Relaxed point defects in NaGaO2 (Pnma)

Each is one defect in a periodic cell, named by the atoms that it adds and removes. Nearby atoms may have rearranged, and its site needn't be the most stable one. Unless it was free, the lattice is the bulk crystal's, which may come from another functional.

One interstitial H atom (Ga24HNa24O48, charge +1), loosely relaxed in r2SCAN+rVV10:
97
Lattice="-10.4931 0 0 -5.2465 9.1616 0 0 0 -12.1699" pbc="T T T"
Na -14.101 8.379 -11.567
Na -9.056 2.232 -11.369
Na -3.804 2.339 -11.363
Na -3.815 5.413 -11.355
Na -9.107 8.393 -11.373
Na -9.036 5.301 -11.349
O -6.68 2.297 -11.09
O -1.412 2.283 -11.097
O -11.926 5.345 -11.09
O -6.649 5.363 -11.096
O -11.866 8.404 -11.098
O -6.758 8.405 -11.1
Ga -6.247 0.777 -10.062
Ga -1.189 0.762 -10.066
Ga -11.535 3.823 -10.051
Ga -6.286 3.824 -10.053
Ga -11.503 6.866 -10.058
Ga -6.354 6.885 -10.063
O -9.771 0.493 -9.773
O -4.421 0.797 -9.829
O -9.704 3.712 -9.836
O -4.455 3.904 -9.839
O -9.678 6.837 -9.831
O -4.489 7.157 -9.816
H -15.035 8.57 -9.735
O -7.079 0.779 -8.436
O -1.838 0.777 -8.386
O -12.33 3.821 -8.417
O -7.083 3.827 -8.418
O -12.33 6.877 -8.434
O -7.073 6.885 -8.401
Ga -3.674 0.775 -8.163
Ga -8.909 3.839 -8.198
Ga -3.665 3.821 -8.198
Ga -14.14 6.874 -8.164
Ga -8.906 6.881 -8.18
Ga -8.871 0.782 -8.105
O -9.326 2.303 -7.164
O -4.068 2.31 -7.151
O -9.307 5.348 -7.157
O -4.083 5.359 -7.18
O -9.315 8.403 -7.151
O -14.525 8.404 -7.127
Na -11.677 2.31 -6.877
Na -6.399 2.307 -6.892
Na -11.65 5.348 -6.899
Na -6.428 5.347 -6.884
Na -11.654 8.399 -6.897
Na -6.407 8.404 -6.876
Na -9.352 0.772 -5.225
Na -4.086 0.769 -5.238
Na -9.329 3.828 -5.246
Na -4.086 3.817 -5.249
Na -9.33 6.872 -5.244
Na -4.098 6.867 -5.244
O -6.439 0.77 -5.029
O -1.196 0.767 -5.017
O -11.681 3.817 -5.022
O -6.438 3.824 -5.022
O -11.683 6.872 -5.028
O -6.443 6.877 -5.019
Ga -6.829 2.296 -3.979
Ga -1.578 2.296 -3.969
Ga -12.075 5.346 -3.981
Ga -6.825 5.349 -3.97
Ga -12.075 8.401 -3.986
Ga -6.834 8.402 -3.972
O -8.656 2.297 -3.752
O -3.41 5.346 -3.757
O -13.904 8.401 -3.775
O -3.405 2.297 -3.746
O -8.651 5.348 -3.744
O -8.66 8.402 -3.744
O -11.274 2.28 -2.33
O -6.032 2.309 -2.344
O -11.277 5.323 -2.346
O -6.027 5.358 -2.333
O -11.289 8.398 -2.343
O -6.032 8.398 -2.336
Ga -9.446 2.293 -2.114
Ga -4.206 2.299 -2.114
Ga -9.451 5.336 -2.113
Ga -4.199 5.343 -2.118
Ga -14.697 8.398 -2.147
Ga -9.462 8.398 -2.113
O -9.038 0.756 -1.079
O -3.839 0.768 -1.061
O -9.056 3.812 -1.057
O -3.813 3.824 -1.061
O -14.276 6.878 -1.088
O -9.087 6.868 -1.061
Na -1.489 0.758 -0.851
Na -6.656 0.785 -0.85
Na -11.958 3.815 -0.838
Na -6.699 3.827 -0.837
Na -11.894 6.846 -0.848
Na -6.736 6.877 -0.847

One interstitial H atom (Ga24HNa24O48, charge -1), loosely relaxed in r2SCAN+rVV10:
97
Lattice="-10.4931 0 0 -5.2465 9.1616 0 0 0 -12.1699" pbc="T T T"
Na -9.033 2.267 -11.327
Na -3.934 2.292 -11.322
Na -8.989 5.306 -11.337
Na -3.742 5.382 -11.338
Na -14.278 8.421 -11.328
Na -9.181 8.396 -11.322
O -6.362 2.442 -11.248
O -11.61 8.245 -11.247
O -1.545 2.28 -11.075
O -11.893 5.289 -11.102
O -6.647 5.4 -11.102
O -6.791 8.407 -11.077
H -7.941 0.765 -10.648
Ga -6.459 0.763 -10.157
Ga -6.187 3.862 -10.087
Ga -11.435 6.825 -10.086
Ga -1.222 0.762 -9.994
Ga -11.551 3.776 -10.04
Ga -6.304 6.911 -10.04
O -4.594 0.763 -9.809
O -9.714 3.781 -9.84
O -4.364 3.908 -9.794
O -9.612 6.78 -9.794
O -4.468 6.907 -9.842
O -9.928 0.765 -9.696
O -7.06 3.848 -8.477
O -12.308 6.841 -8.476
O -2.011 0.764 -8.357
O -12.285 3.788 -8.367
O -7.04 6.902 -8.368
O -7.027 0.764 -8.343
Ga -8.861 0.763 -8.228
Ga -3.84 0.763 -8.171
Ga -8.886 3.819 -8.22
Ga -14.135 6.869 -8.22
Ga -3.623 3.812 -8.147
Ga -8.87 6.876 -8.147
O -9.245 2.301 -7.147
O -4.129 2.317 -7.111
O -9.261 5.327 -7.129
O -4.018 5.361 -7.13
O -14.493 8.387 -7.148
O -9.375 8.371 -7.11
Na -11.61 2.245 -6.921
Na -6.462 2.331 -6.916
Na -6.387 5.34 -6.919
Na -11.629 5.351 -6.92
Na -11.709 8.359 -6.915
Na -6.365 8.442 -6.92
Na -9.286 0.763 -5.293
Na -4.107 0.763 -5.254
Na -9.315 3.818 -5.285
Na -4.1 3.811 -5.251
Na -9.345 6.875 -5.251
Na -4.069 6.869 -5.286
O -6.459 0.764 -5.015
O -1.158 0.763 -5.004
O -11.673 3.808 -5.015
O -6.449 3.826 -5.016
O -11.695 6.861 -5.016
O -6.428 6.879 -5.013
Ga -6.841 2.293 -3.978
Ga -1.575 2.287 -3.966
Ga -12.082 5.332 -3.978
Ga -6.835 5.354 -3.976
Ga -12.087 8.396 -3.979
Ga -6.821 8.402 -3.966
O -8.671 2.295 -3.76
O -3.405 2.288 -3.751
O -8.664 5.341 -3.758
O -3.418 5.346 -3.759
O -13.917 8.392 -3.761
O -8.651 8.399 -3.752
O -6.031 2.297 -2.353
O -11.279 8.391 -2.354
O -11.288 2.283 -2.318
O -11.284 5.315 -2.341
O -6.036 5.372 -2.34
O -6.041 8.404 -2.319
Ga -9.455 2.287 -2.114
Ga -4.204 2.293 -2.109
Ga -9.454 5.332 -2.115
Ga -4.206 5.354 -2.114
Ga -14.701 8.4 -2.115
Ga -9.452 8.393 -2.11
O -9.052 0.763 -1.093
O -3.813 0.762 -1.086
O -9.05 3.809 -1.074
O -3.805 3.83 -1.089
O -14.295 6.878 -1.075
O -9.054 6.856 -1.088
Na -6.669 0.764 -0.794
Na -1.482 0.763 -0.779
Na -11.967 3.804 -0.794
Na -6.679 3.837 -0.838
Na -11.924 6.852 -0.839
Na -6.721 6.884 -0.795
